Relaxed surfaces of In3VO6 (R-3)

Miller indices refer to the conventional cell with roughly a = 9.1 Å, c = 10.8 Å. A slab's termination, or an adsorbate's site, needn't be the most stable one. Unless it was free, the lattice is the bulk crystal's, which may come from another functional.

A (11-20) slab (24 In, 48 O and 8 V atoms), relaxed in r2SCAN with the first 42 atoms held:
80
Lattice="6.2586 0 0 -0.2757 8.77 0 0 0 32.4027" pbc="T T F"
O 0.559 1.192 11.586
O 3.436 5.376 11.792
In 4.479 7.172 12.246
In 1.39 6.049 12.305
O 2.433 7.845 12.758
O 5.586 3.259 12.964
In 3.463 3.6 13.139
O 2.59 1.686 13.489
O 5.833 6.19 13.597
In 0.343 1.457 13.696
O 5.034 0.005 13.806
O 1.771 4.655 13.956
V 3.153 0.067 14.531
V -0.114 4.452 14.531
O 4.26 4.248 15.107
O 1.272 0.128 15.257
In 5.688 7.447 15.366
O 0.198 2.713 15.465
O 3.441 7.218 15.574
In 2.568 5.303 15.923
O 0.445 5.644 16.098
O 3.597 1.058 16.304
In 1.552 1.731 16.817
In 4.64 2.854 16.758
O 2.595 3.527 17.27
O 5.472 7.711 17.476
In 3.349 8.052 17.651
O 2.476 6.137 18.001
O 5.994 1.872 18.109
In 0.229 5.908 18.209
O 4.92 4.457 18.318
O 1.932 0.337 18.468
V 0.048 0.133 19.043
V 3.039 4.518 19.043
O 4.146 8.7 19.619
O 1.158 4.58 19.769
In 5.85 3.128 19.878
O 0.084 7.165 19.978
O 3.603 2.9 20.086
In 2.73 0.985 20.436
O 0.607 1.326 20.611
O 3.484 5.51 20.817
In 5.146 1.957 7.083
O 3.609 0.492 7.243
In 1.775 1.476 7.61
O 2.529 3.238 8.624
O 5.497 7.592 8.551
In 3.348 7.773 8.714
O 2.334 5.993 8.995
O 5.792 1.609 9.207
In 0.213 5.881 9.316
O 1.852 0.177 9.428
O 4.878 4.533 9.479
V 2.985 4.308 9.834
V 6.241 0.075 9.957
O 4.087 8.529 10.617
O 1.128 4.462 10.749
In 5.756 3.06 10.841
O 3.571 2.787 11.084
O 0.066 7.175 11.054
In 2.679 0.864 11.388
In 4.56 7.272 21.234
In 1.404 6.117 21.313
O 2.5 7.94 21.784
O 5.641 3.386 22.045
In 3.531 3.703 22.203
O 2.635 1.78 22.506
O 5.883 6.253 22.539
In 0.443 1.568 22.775
O 5.074 0.156 22.873
O 1.772 4.753 22.925
V 3.144 0.03 23.458
V -0.071 4.424 23.771
O 1.362 0.048 24.091
O 4.281 4.554 24.092
In 5.76 7.468 24.283
O 0.341 2.972 24.462
In 2.64 5.7 24.646
O 3.671 7.48 24.748
O 0.576 5.778 25.068

A (11-20) slab (24 In, 48 O and 8 V atoms), relaxed in r2SCAN:
80
Lattice="6.2586 0 0 -0.2757 8.77 0 0 0 32.5499" pbc="T T F"
In 1.585 1.433 6.981
O 5.346 7.528 8.032
O 2.352 3.143 8.187
O 2.214 5.858 8.404
O 5.932 1.536 8.529
In 3.297 7.558 8.474
In 0.126 5.825 8.839
O 1.935 0.062 8.898
O 4.803 4.484 8.966
V 2.905 4.207 9.315
V 6.234 0.091 9.371
O 4.147 8.575 10.154
In 5.742 3.012 10.279
O 1.093 4.421 10.273
O 0.059 7.13 10.538
O 3.575 2.757 10.563
In 2.667 0.861 10.881
O 0.542 1.18 10.982
O 3.396 5.405 11.248
In 1.406 6.056 11.819
In 4.496 7.162 11.786
O 2.445 7.87 12.248
O 5.587 3.249 12.437
In 3.462 3.622 12.598
O 2.56 1.699 12.952
O 5.838 6.177 13.115
In 0.341 1.464 13.152
O 5.046 0.017 13.305
O 1.775 4.653 13.453
V 3.151 0.081 14.014
V -0.113 4.435 14.024
O 4.259 4.242 14.586
O 1.28 0.132 14.735
O 0.196 2.702 14.947
In 5.697 7.454 14.862
O 3.436 7.225 15.054
In 2.574 5.302 15.413
O 0.446 5.635 15.59
O 3.595 1.062 15.791
In 4.642 2.854 16.247
In 1.551 1.733 16.301
O 2.598 3.525 16.757
O 5.472 7.722 16.958
In 3.344 8.055 17.134
O 2.481 6.132 17.493
O 5.998 1.885 17.6
In 0.221 5.903 17.686
O 4.913 4.455 17.813
O 1.934 0.345 17.962
V 0.047 0.152 18.524
V 3.042 4.506 18.533
O 4.143 8.704 19.095
O 1.147 4.57 19.243
In 5.852 3.123 19.396
O 0.08 7.18 19.433
O 3.633 2.888 19.596
In 2.731 0.965 19.949
O 0.606 1.338 20.11
O 3.472 5.487 20.3
In 4.512 7.301 20.728
In 1.422 6.195 20.762
O 2.522 7.952 21.3
O 5.651 3.407 21.565
In 3.526 3.726 21.666
O 2.618 1.83 21.985
O 5.859 6.227 22.009
O 5.1 0.166 22.274
In 0.451 1.575 22.269
O 1.77 4.782 22.394
V 3.288 0.38 23.233
V -0.04 4.495 23.176
O 1.39 0.103 23.582
O 4.258 4.525 23.649
In 5.791 7.532 23.709
O 0.261 3.051 24.019
In 2.62 5.798 24.074
O 3.703 7.499 24.143
O 3.842 1.444 24.36
O 0.571 5.829 24.515
In 4.607 3.154 25.566

A (21-34) slab (36 In, 72 O and 12 V atoms), relaxed in r2SCAN:
120
Lattice="6.2586 0 0 0.18 20.1849 0 0 0 25.2924" pbc="T T F"
In 0.33 12.342 6.788
In 4.378 8.83 6.924
O 0.609 15.024 7.019
O 4.259 16.011 7.326
O 5.745 18.17 7.464
O 1.192 5.454 7.553
O 6.009 2.067 7.747
O 2.336 7.821 7.77
O 2.281 12.806 7.771
V 6.128 16.361 7.757
In 3.587 17.962 7.818
O 0.296 10.168 7.875
In 2.661 14.823 7.933
O 3.68 20.03 7.888
O 4.519 6.523 7.96
O 3.269 4.187 8.051
V 2.781 6.171 8.133
In 5.67 0.036 8.158
In 1.355 3.333 8.213
O 1.83 16.851 8.279
O 4.089 9.883 9.1
In 4.498 2.899 9.154
In 6.211 6.295 9.151
O 5.391 12.214 9.295
V 5.994 10.34 9.418
In 3.248 11.937 9.414
O 1.128 19.615 9.486
O 2.432 2.073 9.602
V 2.871 0.145 9.723
O 6.256 4.156 9.658
O 5.941 16.133 9.654
O 2.334 6.286 9.816
In 2.414 8.751 9.811
O 3.456 14.232 9.846
O 0.295 8.325 9.892
O 4.774 0.861 10.008
O 3.523 18.306 9.99
O 1.63 10.742 10.153
In 5.605 14.068 10.234
In 1.447 17.557 10.242
O 4.085 3.765 11.219
O 5.384 6.164 11.195
In 4.555 17.002 11.284
In 0.031 0.244 11.358
O 0.953 13.593 11.477
O 2.24 0.318 11.646
V 5.97 4.218 11.592
In 3.327 5.79 11.598
O 3.359 8.106 11.619
O 5.718 10.342 11.576
O 2.458 16.252 11.596
O 6.317 18.216 11.692
In 2.388 2.566 11.783
O 3.309 12.332 11.797
V 2.877 14.257 11.75
In 5.585 8.212 11.859
O 0.262 2.288 12.033
O 1.588 4.624 12.084
In 1.256 11.482 12.149
O 4.818 14.976 12.055
In 4.421 11.081 13.141
O 0.86 7.587 13.236
O 4.09 17.938 13.207
O 5.235 0.09 13.258
In 6.352 14.35 13.432
V 2.801 8.306 13.541
O 2.368 10.231 13.494
In 3.29 19.996 13.508
O 3.257 2.06 13.645
O 5.619 4.346 13.599
O 3.22 6.31 13.694
O 6.218 12.22 13.715
O 2.318 14.456 13.672
In 2.351 16.772 13.693
V 5.966 18.345 13.699
O 4.725 8.97 13.813
In 5.467 2.134 13.933
In 1.123 5.56 14.006
O 0.294 16.398 14.097
O 1.592 18.797 14.072
In 4.23 5.006 15.049
In 6.331 8.494 15.057
O 4.048 11.82 15.138
O 0.724 1.516 15.283
O 2.154 4.256 15.301
O 2.222 8.331 15.445
O 5.383 14.237 15.399
In 3.263 13.811 15.48
O 3.344 16.275 15.475
V 2.626 2.233 15.567
O 5.996 6.43 15.637
O 5.681 18.406 15.633
O 3.065 0.304 15.688
O 4.549 2.947 15.805
In 2.43 10.625 15.876
V 5.942 12.222 15.873
O 0.287 10.348 15.995
In 5.726 16.267 16.141
In 1.18 19.664 16.136
O 1.588 12.679 16.191
O 3.847 5.712 17.011
In 6.086 2.342 17.133
In 4.323 19.229 17.077
V 2.897 16.391 17.158
O 2.408 18.375 17.239
O 1.158 16.038 17.332
O 1.997 2.533 17.402
In 3.016 7.74 17.358
O 5.383 12.394 17.417
O 5.747 0.311 17.544
In 2.09 4.601 17.473
V 5.808 6.202 17.535
O 3.395 9.757 17.521
O 3.342 14.742 17.521
O 4.486 17.108 17.738
O 6.191 4.393 17.827
O 1.418 6.552 17.965
O 5.068 7.539 18.273
In 1.299 13.733 18.366
In 5.343 10.221 18.507

A (12-32) slab (24 In, 48 O and 8 V atoms), relaxed in r2SCAN:
80
Lattice="8.7743 0 0 -0.0648 11.0103 0 0 0 24.5356" pbc="T T F"
In 5.248 9.834 7.092
O 4.555 7.79 7.756
O 3.868 2.339 7.851
O 0.788 4.93 7.942
O 0.982 10.564 7.993
In 2.599 3.984 8.062
O 6.791 4.557 8.131
O 7.097 9.994 8.44
In 2.586 0.78 8.535
In 5.828 6.376 8.473
V 8.332 3.622 8.611
O 1.314 7.982 8.711
V 0.008 9.285 8.671
O 7.435 2.112 8.789
O 1.309 2.524 8.891
O 4.173 4.901 8.999
O 3.949 10.277 9.045
In 5.448 3.098 9.106
O 7.578 7.363 9.112
In 3.314 8.191 9.413
In 0.523 6.298 9.772
In 7.176 0.352 10.098
O 8.675 4.178 10.358
O 5.34 1.472 10.485
O 5.072 7.007 10.463
O 8.534 9.507 10.52
O 2.455 0.782 10.743
O 2.412 6.414 10.776
V 4.113 10.823 10.925
In 1.334 2.587 11.045
V 4.1 5.395 10.998
In 6.833 8.091 11.027
O 5.712 4.205 11.133
O 2.895 9.193 11.301
O 5.86 9.972 11.281
O 8.546 1.13 11.532
O 3.121 3.669 11.576
O 8.228 6.544 11.705
In 1.127 10.43 11.858
In 7.562 4.527 12.186
In 4.943 2.51 12.349
In 2.539 7.617 12.677
O 4.277 0.493 12.83
O 0.609 3.368 12.96
O 3.959 5.906 13.003
O 0.771 8.854 13.234
O 6.58 8.075 13.254
O 6.793 2.832 13.403
V 8.405 1.642 13.537
In 2.397 4.449 13.49
In 5.608 9.956 13.508
V 8.327 7.224 13.611
O 1.319 0.622 13.759
O 1.276 6.255 13.792
O 3.907 8.54 14.015
O 7.433 0.031 14.072
O 7.166 5.565 14.05
O 3.83 2.858 14.177
In 5.329 6.685 14.437
In 3.208 0.739 14.763
In 0.353 9.856 15.122
In 7.057 3.939 15.43
O 4.863 10.684 15.423
O 8.332 2.136 15.535
O 8.492 7.771 15.49
O 2.422 4.513 15.644
O 5.07 4.925 15.747
O 2.352 10.065 15.824
V 4.173 3.415 15.924
V 3.659 8.761 15.864
In 1.145 6.258 16
In 6.677 0.661 16.063
O 5.343 8.054 16.096
O 5.714 2.48 16.404
In 1.132 3.053 16.474
O 2.684 7.484 16.542
O 2.943 2.108 16.594
O 8.637 4.698 16.684
O 7.886 10.258 16.78
In 7.193 8.214 17.443

A (11-23) slab (48 In, 96 O and 16 V atoms), relaxed in r2SCAN:
160
Lattice="12.6792 0 0 0.2403 14.1173 0 0 0 26.4037" pbc="T T F"
O 2.64 8.675 7.441
O 1.191 6.491 7.693
O 3.366 5.312 8.073
V 3.177 7.209 8.104
O 4.853 7.484 8.245
O 5.969 3.159 8.287
O 12.427 3.175 8.285
In 7.8 4.359 8.288
O 12.126 13.24 8.447
O 5.764 13.361 8.398
In 1.384 4.524 8.505
O 4.36 11.11 8.613
O 9.884 1.031 8.663
O 3.396 1.062 8.651
O 10.638 11.033 8.661
In 3.614 13.099 8.818
In 9.974 13.068 8.788
In 5.658 1.243 8.92
In 12.068 1.187 8.917
V 6.166 11.61 9.019
V 12.515 11.514 9.094
In 0.354 7.534 9.232
In 6.671 7.6 9.315
In 2.729 9.978 9.296
O 8.157 12.051 9.315
O 1.845 11.986 9.361
In 4.599 4.255 9.479
O 8.781 7.902 9.472
O 0.528 9.631 9.46
O 6.779 9.751 9.532
In 8.987 10.028 9.505
In 10.99 4.093 9.652
O 6.486 5.519 9.801
O 2.552 7.6 9.753
O 12.692 5.437 9.918
O 8.949 3.467 10.036
O 2.523 3.567 10.035
O 0.995 0.851 10.305
O 7.293 0.896 10.288
V 2.914 1.578 10.422
V 9.258 1.561 10.439
O 11.212 2.194 10.704
O 4.769 2.269 10.7
O 3.572 13.724 10.927
O 9.878 13.705 10.899
O 12.386 11.785 10.987
O 6.025 11.868 10.986
O 11.885 7.69 11.066
O 5.615 7.735 11.216
In 9.707 7.414 11.335
O 3.562 9.706 11.282
In 1.533 13.011 11.303
In 7.811 13.073 11.273
O 4.251 5.361 11.386
O 10.504 5.373 11.386
O 9.934 9.696 11.362
In 3.527 7.411 11.598
In 12.135 9.732 11.624
In 5.821 9.814 11.599
V 6.152 5.81 11.719
V 12.43 5.843 11.797
In 6.407 1.926 12.038
In 0.123 1.912 12.058
In 2.503 4.293 12.135
O 8.035 6.318 12.123
In 8.837 4.236 12.155
O 1.735 6.343 12.203
O 8.667 1.999 12.337
O 2.296 2.091 12.336
O 0.294 4.049 12.401
O 6.71 3.992 12.415
In 10.984 12.753 12.406
In 4.673 12.778 12.452
O 12.829 13.909 12.7
O 6.498 13.99 12.734
O 8.882 11.983 12.8
O 2.567 12.052 12.904
O 1.014 9.389 13
O 7.37 9.398 13.03
V 2.974 10.125 13.154
V 9.319 10.073 13.249
O 4.923 10.8 13.373
O 11.279 10.809 13.403
O 9.726 8.146 13.499
O 3.412 8.215 13.604
O 5.795 6.208 13.669
O 12.143 6.289 13.703
O 11.758 2.032 14.002
O 5.343 2.089 13.989
In 1.309 7.445 13.997
In 7.619 7.42 13.952
O 9.757 3.99 14.067
O 3.386 4.082 14.066
In 3.216 1.845 14.249
O 10.558 13.855 14.2
In 9.55 1.788 14.269
In 11.93 4.169 14.346
O 4.258 13.88 14.281
In 5.646 4.155 14.366
V 12.302 0.238 14.607
V 5.901 0.271 14.685
In 6.473 10.384 14.805
In 12.837 10.466 14.779
In 8.766 12.787 14.806
O 1.548 0.708 15.018
O 7.802 0.72 15.018
O 2.359 10.502 15.04
In 4.483 7.126 15.131
In 10.76 7.186 15.1
O 8.731 10.492 15.121
In 2.586 12.784 15.069
O 6.678 12.463 15.187
O 0.408 12.508 15.338
O 6.268 8.33 15.418
O 12.586 8.413 15.416
O 2.415 6.493 15.504
O 8.721 6.473 15.476
O 7.284 3.811 15.704
O 0.84 3.887 15.699
V 2.794 4.52 15.964
V 9.139 4.503 15.982
O 4.76 5.185 16.115
O 11.058 5.23 16.098
O 9.53 2.514 16.369
O 3.104 2.614 16.368
O 12.04 0.644 16.485
O 5.567 0.562 16.603
O 9.742 12.596 16.651
In 1.063 1.987 16.752
In 7.453 1.825 16.924
In 3.306 10.17 16.897
O 5.514 10.446 16.87
O 11.765 10.566 16.944
O 3.512 12.296 16.931
O 10.448 8.212 17.041
O 4.137 8.147 17.088
In 9.564 10.22 17.107
In 5.622 12.598 17.088
In 11.94 12.664 17.172
V 12.457 8.684 17.307
V 6.127 8.588 17.386
In 6.395 4.837 17.484
In 12.664 4.894 17.487
In 2.319 7.13 17.616
In 8.679 7.099 17.584
O 2.169 5.049 17.74
O 1.656 9.165 17.741
O 8.656 5.019 17.752
O 7.933 9.089 17.791
In 10.669 1.557 17.899
O 6.53 6.837 18.005
O 0.168 6.959 17.956
In 4.252 1.722 18.115
O 6.084 2.922 18.117
O 12.304 2.906 18.119
O 7.44 12.712 18.158
O 8.686 0.768 18.33
V 9.116 12.989 18.3
O 11.103 13.706 18.71
O 9.653 11.523 18.964

A (21-31) slab (48 In, 96 O and 16 V atoms), relaxed in r2SCAN with the first 64 atoms held:
160
Lattice="12.4954 0 0 -0.52 14.0289 0 0 0 25.7001" pbc="T T F"
In 2.477 8.987 10.844
In 8.725 8.987 10.844
In 4.573 6.364 10.877
In 10.82 6.364 10.877
V 2.757 12.838 11.019
V 9.005 12.838 11.019
In 3.557 2.66 11.193
In 9.805 2.66 11.193
In 1.462 5.284 11.16
In 7.71 5.284 11.16
In 0.469 0.417 11.341
In 6.717 0.417 11.341
O 5.723 2.4 11.428
O 11.971 2.4 11.428
O 2.67 0.748 11.465
O 8.918 0.748 11.465
O 4.644 13.023 11.676
O 10.892 13.023 11.676
O 3.531 4.8 11.9
O 9.779 4.8 11.9
O 4.167 8.222 11.932
O 10.415 8.222 11.932
O 0.126 6.667 12.094
O 6.374 6.667 12.094
V -0.196 8.66 12.432
V 6.052 8.66 12.432
O 5.73 10.653 12.769
O 11.977 10.653 12.769
O 1.688 9.098 12.931
O 7.936 9.098 12.931
O 2.325 12.52 12.963
O 8.572 12.52 12.963
O 1.212 4.297 13.187
O 7.46 4.297 13.187
O 0.652 0.891 13.435
O 6.9 0.891 13.435
O 3.705 2.543 13.398
O 9.953 2.543 13.398
In 5.907 2.874 13.522
In 12.154 2.874 13.522
In 2.819 0.631 13.67
In 9.066 0.631 13.67
In 4.394 12.036 13.703
In 10.641 12.036 13.703
V 3.098 4.482 13.844
V 9.346 4.482 13.844
In 3.378 8.333 14.019
In 9.626 8.333 14.019
In 1.283 10.956 13.986
In 7.531 10.956 13.986
In 0.29 6.089 14.166
In 6.538 6.089 14.166
O 2.491 6.42 14.291
O 8.739 6.42 14.291
O 5.544 8.072 14.254
O 11.792 8.072 14.254
O 4.985 4.666 14.502
O 11.233 4.666 14.502
O 3.352 10.473 14.726
O 9.6 10.473 14.726
O 3.988 13.894 14.757
O 10.236 13.894 14.757
O -0.053 12.339 14.92
O 6.195 12.339 14.92
O 2.747 1.328 7.403
O 8.995 1.328 7.403
O 1.656 11.915 7.377
O 7.904 11.915 7.377
O 0.973 6.978 7.639
O 7.221 6.978 7.639
O 3.515 5.227 7.689
O 9.763 5.227 7.689
O 0.49 3.682 7.782
O 6.738 3.682 7.782
In 5.677 5.516 7.916
In 11.925 5.516 7.916
In 4.737 0.737 8.001
In 10.985 0.737 8.001
In 2.611 3.335 8.013
In 8.859 3.335 8.013
V 2.763 7.002 8.302
V 9.011 7.002 8.302
In 1.247 13.677 8.301
In 7.495 13.677 8.301
In 3.152 11.022 8.387
In 9.4 11.022 8.387
In 0.077 8.788 8.514
In 6.325 8.788 8.514
O 2.276 9.032 8.637
O 8.524 9.032 8.637
O 5.189 10.559 8.552
O 11.437 10.559 8.552
O 4.719 7.328 8.759
O 10.967 7.328 8.759
O 4.393 2.643 9.127
O 10.641 2.643 9.127
O 0.364 0.988 9.219
O 6.612 0.988 9.219
O 3.29 13.249 9.239
O 9.537 13.249 9.239
V -0.008 3.006 9.545
V 6.24 3.006 9.545
O 5.896 4.981 9.992
O 12.144 4.981 9.992
O 1.87 3.44 10.124
O 8.118 3.44 10.124
O 2.491 6.85 10.188
O 8.739 6.85 10.188
O 0.872 12.642 10.407
O 7.12 12.642 10.407
O 0.3 9.226 10.618
O 6.548 9.226 10.618
O 3.315 10.916 10.62
O 9.563 10.916 10.62
In 5.542 11.223 10.622
In 11.789 11.223 10.622
V 0.134 0.279 15.31
V 6.382 0.279 15.31
O 6.067 2.288 15.655
O 12.315 2.288 15.655
O 1.994 0.706 15.76
O 8.242 0.706 15.76
O 2.666 4.164 15.755
O 8.914 4.164 15.755
O 1.087 9.962 16.196
O 7.335 9.962 16.196
O 0.599 6.548 16.29
O 6.846 6.548 16.29
O 3.55 8.255 16.259
O 9.798 8.255 16.259
In 2.725 6.304 16.407
In 8.973 6.304 16.407
In 5.718 8.599 16.489
In 11.966 8.599 16.489
In 4.656 3.539 16.58
In 10.904 3.539 16.58
V 3.024 10.343 16.598
V 9.272 10.343 16.598
In 1.62 2.652 16.77
In 7.868 2.652 16.77
In 3.212 14 16.853
In 9.46 14 16.853
In 0.126 11.84 16.994
In 6.374 11.84 16.994
O 5.329 13.7 17.112
O 11.577 13.7 17.112
O 2.278 12.123 17.195
O 8.526 12.123 17.195
O 4.798 10.421 17.253
O 11.046 10.421 17.253
O 3.512 2.029 17.528
O 9.759 2.029 17.528
O 4.212 5.449 17.586
O 10.459 5.449 17.586
O 0.356 4.155 17.726
O 6.604 4.155 17.726
V 5.962 5.898 17.837
V 12.21 5.898 17.837
O -0.217 7.427 18.515
O 6.031 7.427 18.515
